Relaxed crystal structures

CsZnGaF6 (Imma), relaxed in r2SCAN0:
{"group": "Imma", "cell": {"a": 7.238, "b": 7.271, "c": 10.289}, "sites": [["Cs", "4e", 0, 0.25, 0.622], ["Zn", "4c", 0.25, 0.25, 0.25], ["Ga", "4a", 0, 0, 0], ["F", "4e", 0, 0.25, 0.3243], ["F", "4e", 0, 0.25, 0.9431], ["F", "16j", 0.1835, 0.0468, 0.1218]]}

Cs2LiGa3F12 (R-3m), relaxed in r2SCAN0:
{"group": "R-3m", "cell": {"a": 7.202, "c": 17.5}, "sites": [["Cs", "6c", 0, 0, 0.3701], ["Li", "3a", 0, 0, 0], ["Ga", "9d", 0.5, 0, 0.5], ["F", "18h", 0.1274, 0.8726, 0.1864], ["F", "18h", 0.1343, 0.8657, 0.9342]]}

LiMgGaF6 (P42nm), relaxed in r2SCAN0:
{"group": "P4_2nm", "cell": {"a": 4.564, "c": 8.889}, "sites": [["Li", "2a", 0, 0, 0], ["Mg", "2a", 0, 0, 0.3299], ["Ga", "2a", 0, 0, 0.6663], ["F", "4c", 0.1911, 0.1911, 0.5059], ["F", "4c", 0.1959, 0.1959, 0.8224], ["F", "4c", 0.2082, 0.2082, 0.1687]]}

NaAg2GaF6 (P21/c), relaxed in r2SCAN0:
{"group": "P2_1/c", "cell": {"a": 5.636, "b": 5.693, "c": 9.768, "beta": 125.38}, "sites": [["Na", "2a", 0, 0, 0], ["Ag", "4e", 0.2388, 0.0368, 0.7491], ["Ga", "2d", 0.5, 0, 0.5], ["F", "4e", 0.1938, 0.1935, 0.4569], ["F", "4e", 0.2618, 0.7351, 0.4485], ["F", "4e", 0.3627, 0.0275, 0.2733]]}

NaAg2GaF6 (P21/c), relaxed in r2SCAN:
{"group": "P2_1/c", "cell": {"a": 5.656, "b": 5.719, "c": 9.794, "beta": 125.37}, "sites": [["Na", "2a", 0, 0, 0], ["Ag", "4e", 0.2374, 0.0393, 0.7487], ["Ga", "2d", 0.5, 0, 0.5], ["F", "4e", 0.1908, 0.1933, 0.4554], ["F", "4e", 0.2605, 0.7336, 0.4465], ["F", "4e", 0.3655, 0.0286, 0.2726]]}

BaZnGaF7 (P21/c), relaxed in r2SCAN0:
{"group": "P2_1/c", "cell": {"a": 5.36, "b": 10.736, "c": 9.015, "beta": 94.94}, "sites": [["Ba", "4e", 0.2231, 0.1682, 0.0403], ["Zn", "4e", 0.1823, 0.5634, 0.1147], ["Ga", "4e", 0.3096, 0.6202, 0.7389], ["F", "4e", 0.0167, 0.5207, 0.7264], ["F", "4e", 0.1117, 0.7335, 0.2091], ["F", "4e", 0.1502, 0.0948, 0.5023], ["F", "4e", 0.288, 0.5917, 0.5314], ["F", "4e", 0.3311, 0.6504, 0.9425], ["F", "4e", 0.4023, 0.2111, 0.7795], ["F", "4e", 0.4992, 0.5285, 0.2375]]}

MgGaF5 (C2221), relaxed in r2SCAN0:
{"group": "C222_1", "cell": {"a": 4.713, "b": 14.063, "c": 4.548}, "sites": [["Mg", "4b", 0, 0.1889, 0.25], ["Ga", "4b", 0, 0.4081, 0.25], ["F", "4a", 0.6595, 0, 0], ["F", "8c", 0.1717, 0.3028, 0.0346], ["F", "8c", 0.1959, 0.1023, 0.9975]]}

MgGaF5 (C2/c), relaxed in r2SCAN0:
{"group": "C2/c", "cell": {"a": 7.201, "b": 7.341, "c": 7.127, "beta": 119.97}, "sites": [["Ga", "4a", 0, 0, 0], ["Mg", "4b", 0, 0.5, 0], ["F", "4e", 0, 0.0589, 0.25], ["F", "8f", 0.303, 0.9801, 0.1556], ["F", "8f", 0.0175, 0.2474, 0.9638]]}

MgGaF5 (P-1), relaxed in r2SCAN0:
{"group": "P-1", "cell": {"a": 5.143, "b": 5.149, "c": 7.195, "alpha": 110.54, "beta": 110.1, "gamma": 92.1}, "sites": [["Ga", "1a", 0, 0, 0], ["Ga", "1b", 0, 0, 0.5], ["Mg", "1e", 0.5, 0.5, 0], ["Mg", "1h", 0.5, 0.5, 0.5], ["F", "2i", 0.0474, 0.1047, 0.2894], ["F", "2i", 0.3286, 0.2743, 0.1202], ["F", "2i", 0.2945, 0.302, 0.6833], ["F", "2i", 0.782, 0.2693, 0.9826], ["F", "2i", 0.2581, 0.7561, 0.4804]]}

MgGaF5 (P1), relaxed in r2SCAN0:
{"group": "P1", "cell": {"a": 5.139, "b": 5.113, "c": 7.292, "alpha": 110.38, "beta": 110.42, "gamma": 90.51}, "sites": [["Ga", "1a", 0, 0, 0], ["Ga", "1a", 0.0082, 0.0036, 0.5072], ["Mg", "1a", 0.5092, 0.5101, 0.0067], ["Mg", "1a", 0.4205, 0.4151, 0.4517], ["F", "1a", 0.0751, 0.1205, 0.3019], ["F", "1a", 0.9803, 0.9175, 0.7257], ["F", "1a", 0.3428, 0.2708, 0.1288], ["F", "1a", 0.6742, 0.7651, 0.9172], ["F", "1a", 0.3088, 0.3058, 0.683], ["F", "1a", 0.722, 0.7206, 0.3124], ["F", "1a", 0.8045, 0.2922, 0.9952], ["F", "1a", 0.2099, 0.7218, 0.0227], ["F", "1a", 0.2727, 0.7554, 0.4856], ["F", "1a", 0.7558, 0.2642, 0.5241]]}
